Relaxed structures: Pmc21 AlInN2(110) [wurtzite (10-10)] on P63/m Ca5P3O12F(11-20)

3 cells of AlInN2(110) on 1 of Ca5P3O12F(11-20), with [1-10] along [0001]; the film is strained by +3.4% and +0.2% in the plane and −1.4% along its normal. The learned potential PET-MAD placed the film on the substrate, for up to three pairs of terminations. DFT then relaxed up to 6 Å on each side of the interface, with the rest of the substrate held and the rest of the film rigid, and the same atoms of each slab alone.

The interface (42 Al, 40 Ca, 8 F, 42 In, 84 N, 96 O and 24 P atoms), relaxed in r2SCAN+rVV10:
336
Lattice="6.8595 0 0 0 16.1424 0 0 0 51.2" pbc="T T F"
O 1.608 7.064 6.587
F 5.157 16.054 7.138
Ca 0.272 5.38 7.338
Ca 0.194 10.875 7.27
O 1.571 12.488 7.518
O 2.693 2.258 7.718
O 0.263 3.023 7.745
O 1.627 9.355 7.703
P 1.679 7.835 7.895
Ca 4.992 1.927 8.072
O 5.145 11.889 8.148
Ca 5.108 14.261 8.341
P 1.65 3.094 8.46
O 5.214 5.466 8.514
O 1.976 4.596 8.574
O 0.422 7.361 8.739
O 2.879 7.522 8.809
P 1.681 13.288 8.803
O 2.904 14.223 8.812
O 0.433 14.187 8.986
Ca 1.7 0.15 9.27
Ca 5.044 7.872 9.406
O 6.422 10.185 9.398
P 5.138 11.068 9.467
O 3.991 10.072 9.606
O 6.323 0.701 9.715
O 3.85 0.718 9.849
O 1.571 2.513 9.904
P 5.157 4.889 9.929
O 4.938 3.361 9.95
O 1.762 12.383 10.072
Ca 1.783 9.987 10.288
Ca 1.785 6.074 10.403
P 5.128 0.262 10.567
O 6.467 5.174 10.707
O 4.038 5.598 10.729
O 5.167 12.024 10.677
O 5.116 14.877 10.754
O 1.719 15.146 11.293
Ca 6.834 2.762 11.54
Ca 0.017 13.444 11.524
Ca 3.377 2.641 11.556
F 1.757 8.082 11.558
F 5.291 8.092 11.602
Ca 3.42 13.42 11.568
O 5.183 1.012 11.904
O 1.743 4.167 12.33
O 0.485 10.831 12.323
O 2.962 10.846 12.339
O 1.715 1.277 12.438
Ca 5.145 10.078 12.645
P 1.715 15.9 12.641
Ca 5.145 6.124 12.749
O 5.145 3.774 12.899
P 1.715 11.287 13.132
O 1.715 12.829 13.165
O 5.145 13.509 13.22
O 0.478 15.449 13.432
O 2.952 15.449 13.432
O 0.478 6.008 13.547
O 2.952 6.008 13.547
P 1.715 5.098 13.552
Ca 1.715 8.131 13.838
Ca 5.145 16.082 13.932
O 3.907 2.063 14.223
O 6.382 2.063 14.223
P 5.145 2.974 14.218
O 3.907 8.765 14.338
O 6.382 8.765 14.338
O 1.715 10.704 14.55
O 5.145 11.384 14.605
P 5.145 12.926 14.638
O 1.715 4.298 14.871
Ca 1.715 1.947 15.021
P 5.145 8.314 15.129
Ca 1.715 14.135 15.126
O 5.145 6.794 15.333
O 5.145 3.91 15.432
O 3.907 13.386 15.424
O 6.382 13.386 15.424
O 1.715 7.086 15.949
F 1.715 0 16.215
F 5.145 0 16.215
Ca 3.434 5.381 16.215
Ca 6.855 5.381 16.215
Ca 0.005 10.762 16.215
Ca 3.425 10.762 16.215
O 5.145 9.056 16.481
O 0.478 2.757 17.006
O 2.952 2.757 17.006
O 1.715 12.232 16.998
O 1.715 9.348 17.097
Ca 5.145 2.007 17.304
P 1.715 7.828 17.301
Ca 5.145 14.195 17.409
O 5.145 11.845 17.559
P 1.715 3.216 17.792
O 1.715 4.758 17.825
O 5.145 5.438 17.88
O 0.478 7.378 18.092
O 2.952 7.378 18.092
P 1.715 13.169 18.212
O 0.478 14.079 18.207
O 2.952 14.079 18.207
Ca 1.715 0.06 18.498
Ca 5.145 8.011 18.592
O 3.907 10.134 18.883
O 6.382 10.134 18.883
P 5.145 11.045 18.878
O 3.907 0.693 18.998
O 6.382 0.693 18.998
O 1.715 2.633 19.21
O 5.145 3.313 19.265
P 5.145 4.855 19.298
O 1.715 12.369 19.531
Ca 1.715 10.018 19.681
P 5.145 0.243 19.789
Ca 1.715 6.064 19.785
O 5.11 14.861 19.96
O 3.916 5.299 20.121
O 6.393 5.283 20.104
O 5.18 11.978 20.107
O 1.828 15.117 20.6
F 1.903 8.037 20.797
F 5.129 8.037 20.845
Ca 6.809 13.621 20.829
Ca 0.002 2.744 20.91
Ca 3.391 13.404 20.875
Ca 3.408 2.678 20.993
O 5.137 0.992 21.15
O 1.618 1.282 21.644
O 0.621 10.442 21.591
O 3.043 10.976 21.657
Ca 5.208 10.109 21.817
O 1.739 4.096 21.859
P 1.661 15.908 21.919
Ca 5.194 6.043 22.11
P 1.701 11.188 22.379
O 1.382 12.696 22.35
O 0.337 15.451 22.541
O 5.228 3.707 22.568
O 4.949 13.806 22.583
O 0.522 6.03 22.885
O 2.825 15.649 22.871
Ca 1.669 8.145 22.968
P 1.682 5.043 23.076
O 2.938 5.988 23.066
O 6.375 8.773 23.315
Ca 5.104 16.11 23.268
O 3.897 8.952 23.549
O 3.86 1.989 23.725
O 1.717 10.675 23.827
P 5.125 2.856 23.868
O 6.353 1.934 23.974
O 5.556 11.9 24.039
P 4.735 13.207 23.983
P 5.197 8.379 24.185
O 5.136 6.884 24.327
O 3.284 12.93 24.313
O 1.713 4.289 24.431
Ca 1.733 1.1 24.461
Ca 0.911 12.85 24.564
O 5.295 14.261 25.033
O 5.008 3.808 25.116
Ca 3.671 10.855 25.173
F 1.26 15.003 25.183
Ca 3.545 5.67 25.297
O 5.313 9.165 25.522
N 1.646 1.323 26.877
N 4.73 1.504 26.923
Al 4.919 3.29 26.912
In 1.49 3.435 26.868
N 1.617 12.066 26.924
Al 4.917 14.057 26.91
N 1.663 6.604 27.034
N 4.657 12.231 26.996
N 4.641 6.888 27.15
In 1.55 14.217 27.144
In 1.481 8.675 27.158
Al 4.928 8.674 27.193
N 3.362 4.242 27.582
Al 3.278 0.757 27.735
In 6.533 0.752 27.664
In 6.509 6.096 27.728
N 3.327 9.632 27.665
In 6.515 11.515 27.733
N 3.427 14.989 27.654
N 6.491 3.926 27.821
Al 3.193 11.561 27.915
N 6.467 14.69 27.873
Al 3.229 6.121 28.022
N 6.515 9.328 28.004
In 3.231 3.37 29.647
N 3.309 1.198 29.666
Al 6.565 3.365 29.693
In 3.259 14.212 29.71
Al 6.549 14.162 29.725
N 6.435 1.488 29.751
N 3.28 6.601 29.834
N 6.423 6.871 29.805
In 3.212 8.796 29.765
Al 6.571 8.755 29.809
N 3.288 12.001 29.757
N 6.41 12.274 29.786
N 5.041 4.178 30.503
N 5.032 9.584 30.541
In 1.387 0.729 30.604
Al 4.937 0.719 30.607
N 1.33 3.875 30.647
In 1.358 11.508 30.629
Al 4.924 11.486 30.636
N 5.056 14.969 30.552
In 1.347 6.061 30.654
Al 4.936 6.072 30.652
N 1.327 9.299 30.7
N 1.331 14.663 30.659
N 4.992 1.224 32.487
Al 1.4 3.374 32.54
In 4.915 3.417 32.52
N 4.992 6.604 32.487
Al 1.4 8.755 32.54
In 4.915 8.798 32.52
N 4.992 11.985 32.487
Al 1.4 14.136 32.54
In 4.915 14.179 32.52
N 1.284 1.482 32.628
N 1.284 6.863 32.628
N 1.284 12.244 32.628
Al 6.617 0.706 33.442
N 6.747 4.195 33.351
Al 6.617 6.087 33.442
N 6.747 9.576 33.351
Al 6.617 11.467 33.442
N 6.747 14.956 33.351
In 3.101 0.7 33.462
N 3.017 3.886 33.496
In 3.101 6.08 33.462
N 3.017 9.267 33.496
In 3.101 11.461 33.462
N 3.017 14.648 33.496
N 6.678 1.224 35.303
In 6.6 3.417 35.337
N 6.678 6.604 35.303
In 6.6 8.798 35.337
N 6.678 11.985 35.303
In 6.6 14.179 35.337
N 2.969 1.482 35.444
Al 3.085 3.374 35.356
N 2.969 6.863 35.444
Al 3.085 8.755 35.356
N 2.969 12.244 35.444
Al 3.085 14.136 35.356
N 1.572 4.195 36.167
N 1.572 9.576 36.167
N 1.572 14.956 36.167
Al 1.442 0.706 36.258
In 4.786 0.7 36.278
N 4.702 3.886 36.312
Al 1.442 6.087 36.258
In 4.786 6.08 36.278
N 4.702 9.267 36.312
Al 1.442 11.467 36.258
In 4.786 11.461 36.278
N 4.702 14.648 36.312
N 1.503 1.224 38.119
N 1.503 6.604 38.119
N 1.503 11.985 38.119
In 1.425 3.417 38.153
Al 4.77 3.374 38.172
In 1.425 8.798 38.153
Al 4.77 8.755 38.172
Al 4.77 14.136 38.172
In 1.425 14.179 38.153
N 4.654 1.482 38.261
N 4.654 6.863 38.261
N 4.654 12.244 38.261
N 3.257 4.195 38.983
N 3.257 9.576 38.983
N 3.257 14.956 38.983
Al 3.127 0.706 39.074
In 6.471 0.7 39.094
N 6.387 3.886 39.129
Al 3.127 6.087 39.074
In 6.471 6.08 39.094
N 6.387 9.267 39.129
Al 3.127 11.467 39.074
In 6.471 11.461 39.094
N 6.387 14.648 39.129
N 3.204 1.232 40.935
N 3.204 6.613 40.935
N 3.204 11.994 40.935
In 3.129 3.436 40.998
Al 6.448 3.399 40.983
In 3.129 8.817 40.998
Al 6.448 8.78 40.983
In 3.129 14.197 40.998
Al 6.448 14.16 40.983
N 6.341 1.499 41.08
N 6.341 6.88 41.08
N 6.341 12.261 41.08
In 1.318 0.712 41.846
Al 4.813 0.695 41.844
N 4.955 4.197 41.814
In 1.318 6.093 41.846
Al 4.813 6.075 41.844
N 4.955 9.578 41.814
In 1.318 11.473 41.846
Al 4.813 11.456 41.844
N 4.955 14.959 41.814
N 1.204 3.905 41.899
N 1.204 9.286 41.899
N 1.204 14.666 41.899
N 4.878 1.279 43.727
N 4.878 6.66 43.727
N 4.878 12.04 43.727
Al 1.272 3.451 43.823
Al 1.272 8.832 43.823
Al 1.272 14.212 43.823
N 1.172 1.546 43.922
In 4.861 3.462 43.888
N 1.172 6.927 43.922
In 4.861 8.842 43.888
N 1.172 12.308 43.922
In 4.861 14.223 43.888
Al 6.502 0.606 44.331
Al 6.502 5.987 44.331
Al 6.502 11.368 44.331
In 2.99 0.639 44.55
N 2.916 3.971 44.527
In 2.99 6.02 44.55
N 2.916 9.352 44.527
In 2.99 11.401 44.55
N 2.916 14.733 44.527
N 6.662 4.249 44.61
N 6.662 9.63 44.61
N 6.662 15.01 44.61

The slab of P63/m Ca5P3O12F(11-20) alone (40 Ca, 8 F, 96 O and 24 P atoms), relaxed in r2SCAN+rVV10:
168
Lattice="6.8595 0 0 0 16.1424 0 0 0 33.6" pbc="T T F"
O 1.608 7.064 7.17
F 5.157 16.054 7.721
Ca 0.272 5.38 7.921
Ca 0.194 10.875 7.853
O 1.571 12.488 8.101
O 2.693 2.258 8.301
O 0.263 3.023 8.328
O 1.627 9.355 8.286
P 1.679 7.835 8.478
Ca 4.992 1.927 8.655
O 5.145 11.889 8.731
Ca 5.108 14.261 8.924
P 1.65 3.094 9.043
O 5.214 5.466 9.097
O 1.976 4.596 9.157
O 0.422 7.361 9.322
O 2.879 7.522 9.392
P 1.681 13.288 9.386
O 2.904 14.223 9.395
O 0.433 14.187 9.569
Ca 1.7 0.15 9.852
Ca 5.044 7.872 9.989
O 6.422 10.185 9.981
P 5.138 11.068 10.05
O 3.991 10.072 10.189
O 6.323 0.701 10.298
O 3.85 0.718 10.432
O 1.571 2.513 10.487
O 4.938 3.361 10.533
P 5.157 4.889 10.512
O 1.762 12.383 10.654
Ca 1.783 9.987 10.871
Ca 1.785 6.074 10.986
P 5.128 0.262 11.15
O 6.467 5.174 11.29
O 4.038 5.598 11.312
O 5.167 12.024 11.259
O 5.116 14.877 11.336
O 1.719 15.146 11.876
Ca 3.377 2.641 12.139
Ca 6.834 2.762 12.123
F 1.757 8.082 12.141
Ca 0.017 13.444 12.107
F 5.291 8.092 12.185
Ca 3.42 13.42 12.151
O 5.183 1.012 12.487
O 1.743 4.167 12.913
O 0.485 10.831 12.906
O 2.962 10.846 12.922
O 1.715 1.277 13.02
Ca 5.145 10.078 13.227
P 1.715 15.9 13.224
Ca 5.145 6.124 13.332
O 5.145 3.774 13.482
P 1.715 11.287 13.715
O 1.715 12.829 13.748
O 5.145 13.509 13.803
O 0.478 15.449 14.015
O 2.952 15.449 14.015
P 1.715 5.098 14.135
O 0.478 6.008 14.13
O 2.952 6.008 14.13
Ca 1.715 8.131 14.421
Ca 5.145 16.082 14.515
O 3.907 2.063 14.806
O 6.382 2.063 14.806
P 5.145 2.974 14.801
O 3.907 8.765 14.921
O 6.382 8.765 14.921
O 1.715 10.704 15.133
O 5.145 11.384 15.188
P 5.145 12.926 15.221
O 1.715 4.298 15.454
Ca 1.715 1.947 15.604
P 5.145 8.314 15.712
Ca 1.715 14.135 15.709
O 5.145 6.794 15.915
O 5.145 3.91 16.015
O 3.907 13.386 16.007
O 6.382 13.386 16.007
O 1.715 7.086 16.532
F 1.715 0 16.798
F 5.145 0 16.798
Ca 3.434 5.381 16.798
Ca 6.855 5.381 16.798
Ca 0.005 10.762 16.798
Ca 3.425 10.762 16.798
O 5.145 9.056 17.064
O 0.478 2.757 17.589
O 2.952 2.757 17.589
O 1.715 12.232 17.581
O 1.715 9.348 17.68
Ca 5.145 2.007 17.887
P 1.715 7.828 17.884
Ca 5.145 14.195 17.991
O 5.145 11.845 18.142
P 1.715 3.216 18.374
O 1.715 4.758 18.408
O 5.145 5.438 18.463
O 0.478 7.378 18.675
O 2.952 7.378 18.675
P 1.715 13.169 18.795
O 0.478 14.079 18.79
O 2.952 14.079 18.79
Ca 1.715 0.06 19.081
Ca 5.145 8.011 19.175
O 3.907 10.134 19.466
O 6.382 10.134 19.466
P 5.145 11.045 19.461
O 3.907 0.693 19.581
O 6.382 0.693 19.581
O 1.715 2.633 19.792
O 5.145 3.313 19.848
P 5.145 4.855 19.881
O 1.715 12.369 20.114
Ca 1.715 10.018 20.264
P 5.145 0.243 20.372
Ca 1.715 6.064 20.368
O 5.126 14.865 20.567
O 3.915 5.309 20.692
O 6.394 5.289 20.677
O 5.173 11.976 20.684
O 1.756 15.131 21.111
Ca 6.853 2.723 21.436
F 1.862 8.05 21.411
Ca 6.804 13.512 21.441
Ca 3.447 2.695 21.48
F 5.2 8.059 21.459
Ca 3.402 13.38 21.471
O 5.152 0.99 21.724
O 1.687 1.264 22.266
O 1.74 4.114 22.347
O 0.616 10.526 22.289
O 3.04 10.981 22.306
P 1.698 15.877 22.45
Ca 5.217 10.075 22.612
Ca 5.213 6.142 22.726
O 5.194 3.74 22.923
P 1.727 11.253 23.083
O 1.492 12.779 23.054
O 5.003 13.623 23.108
O 0.419 15.419 23.163
O 2.893 15.436 23.301
O 0.562 6.072 23.406
P 1.71 5.077 23.551
O 2.992 5.96 23.622
Ca 1.61 8.275 23.602
Ca 5.131 15.993 23.757
O 3.865 1.952 24.039
O 6.33 1.922 24.219
P 5.108 2.861 24.208
O 6.312 8.631 24.214
O 3.856 8.806 24.27
O 1.79 10.687 24.5
O 5.41 11.547 24.454
P 5.079 13.049 24.554
Ca 1.678 1.892 24.665
O 1.713 4.261 24.871
Ca 1.555 14.21 24.933
P 5.104 8.311 25.113
O 5.041 6.791 25.291
O 3.689 13.119 25.263
O 6.114 13.896 25.295
O 4.996 3.692 25.471
Ca 3.696 10.762 25.687
F 1.692 0.083 25.847
Ca 3.603 5.283 25.77
O 5.033 9.075 26.426

The strained slab of Pmc21 AlInN2(110) [wurtzite (10-10)] alone (42 Al, 42 In and 84 N atoms), relaxed in r2SCAN+rVV10:
168
Lattice="6.8595 0 0 0 16.1424 0 0 0 30.72" pbc="T T F"
N 4.701 1.558 6.539
N 4.701 6.938 6.539
N 4.701 12.319 6.539
N 1.59 1.272 6.646
In 1.522 3.322 6.613
N 1.59 6.653 6.646
In 1.522 8.703 6.613
N 1.59 12.034 6.646
In 1.522 14.084 6.613
Al 4.868 3.293 6.83
Al 4.868 8.674 6.83
Al 4.868 14.054 6.83
N 3.336 4.235 7.248
N 3.336 9.616 7.248
N 3.336 14.996 7.248
Al 3.238 0.76 7.336
In 6.501 0.765 7.271
Al 3.238 6.141 7.336
In 6.501 6.146 7.271
Al 3.238 11.521 7.336
In 6.501 11.527 7.271
N 6.495 3.965 7.438
N 6.495 9.345 7.438
N 6.495 14.726 7.438
N 3.309 1.219 9.268
In 3.199 3.402 9.315
Al 6.563 3.389 9.318
N 3.309 6.599 9.268
In 3.198 8.783 9.315
Al 6.563 8.769 9.318
N 3.309 11.98 9.268
In 3.199 14.163 9.315
Al 6.563 14.15 9.318
N 6.411 1.514 9.354
N 6.411 6.895 9.354
N 6.411 12.276 9.354
N 5.035 4.203 10.081
N 5.035 9.584 10.081
N 5.035 14.965 10.081
In 1.377 0.741 10.158
Al 4.921 0.721 10.182
N 1.311 3.917 10.235
In 1.377 6.122 10.158
Al 4.921 6.102 10.182
N 1.311 9.298 10.235
In 1.377 11.503 10.158
Al 4.921 11.483 10.182
N 1.311 14.679 10.235
N 4.979 1.228 12.04
N 4.979 6.609 12.04
N 4.979 11.989 12.04
Al 1.386 3.378 12.093
In 4.901 3.421 12.074
Al 1.386 8.759 12.093
In 4.901 8.802 12.074
Al 1.386 14.14 12.093
In 4.901 14.183 12.074
N 1.271 1.486 12.182
N 1.271 6.867 12.182
N 1.271 12.248 12.182
N 6.733 4.199 12.904
N 6.733 9.58 12.904
N 6.733 14.961 12.904
In 3.087 0.704 13.015
Al 6.603 0.71 12.995
N 3.003 3.89 13.05
In 3.087 6.085 13.015
Al 6.603 6.091 12.995
N 3.003 9.271 13.05
In 3.087 11.465 13.015
Al 6.603 11.472 12.995
N 3.003 14.652 13.05
N 6.664 1.228 14.856
Al 3.071 3.378 14.909
In 6.586 3.421 14.89
N 6.664 6.609 14.856
Al 3.071 8.759 14.909
In 6.586 8.802 14.89
N 6.664 11.989 14.856
Al 3.071 14.14 14.909
In 6.586 14.183 14.89
N 2.956 1.486 14.998
N 2.956 6.867 14.998
N 2.956 12.248 14.998
N 1.559 4.199 15.72
N 1.559 9.58 15.72
N 1.559 14.961 15.72
Al 1.429 0.71 15.811
In 4.772 0.704 15.832
Al 1.429 6.091 15.811
In 4.772 6.085 15.832
Al 1.429 11.472 15.811
In 4.772 11.465 15.832
N 4.688 3.89 15.866
N 4.688 9.271 15.866
N 4.688 14.652 15.866
N 1.489 1.228 17.672
In 1.411 3.421 17.706
Al 4.756 3.378 17.726
N 1.489 6.609 17.672
In 1.411 8.802 17.706
Al 4.756 8.759 17.726
N 1.489 11.989 17.672
Al 4.756 14.14 17.726
In 1.411 14.183 17.706
N 4.641 1.486 17.814
N 4.641 6.867 17.814
N 4.641 12.248 17.814
N 3.244 4.199 18.537
N 3.244 9.58 18.537
N 3.244 14.961 18.537
Al 3.113 0.71 18.628
In 6.457 0.704 18.648
Al 3.113 6.091 18.628
In 6.457 6.085 18.648
Al 3.113 11.472 18.628
In 6.457 11.465 18.648
N 6.373 3.89 18.682
N 6.373 9.271 18.682
N 6.373 14.652 18.682
N 3.191 1.236 20.488
Al 6.435 3.403 20.537
N 3.191 6.617 20.488
Al 6.435 8.784 20.537
N 3.191 11.998 20.488
Al 6.435 14.164 20.537
N 6.327 1.503 20.634
In 3.115 3.44 20.551
N 6.327 6.884 20.634
In 3.115 8.821 20.551
N 6.327 12.265 20.634
In 3.115 14.201 20.551
In 1.304 0.716 21.4
Al 4.799 0.699 21.397
N 4.941 4.202 21.368
In 1.304 6.097 21.4
Al 4.799 6.079 21.397
N 4.941 9.582 21.368
In 1.304 11.478 21.4
Al 4.799 11.46 21.397
N 4.941 14.963 21.368
N 1.19 3.909 21.452
N 1.19 9.29 21.452
N 1.19 14.67 21.452
N 4.864 1.283 23.28
N 4.864 6.664 23.28
N 4.864 12.044 23.28
Al 1.258 3.455 23.376
In 4.847 3.466 23.441
Al 1.258 8.836 23.376
In 4.847 8.847 23.441
Al 1.258 14.216 23.376
In 4.847 14.227 23.441
N 1.159 1.551 23.476
N 1.159 6.931 23.476
N 1.159 12.312 23.476
Al 6.489 0.611 23.884
Al 6.489 5.991 23.884
Al 6.489 11.372 23.884
In 2.977 0.643 24.103
N 2.903 3.975 24.08
In 2.977 6.024 24.103
N 2.903 9.356 24.08
In 2.977 11.405 24.103
N 2.903 14.737 24.08
N 6.648 4.253 24.163
N 6.648 9.634 24.163
N 6.648 15.015 24.163
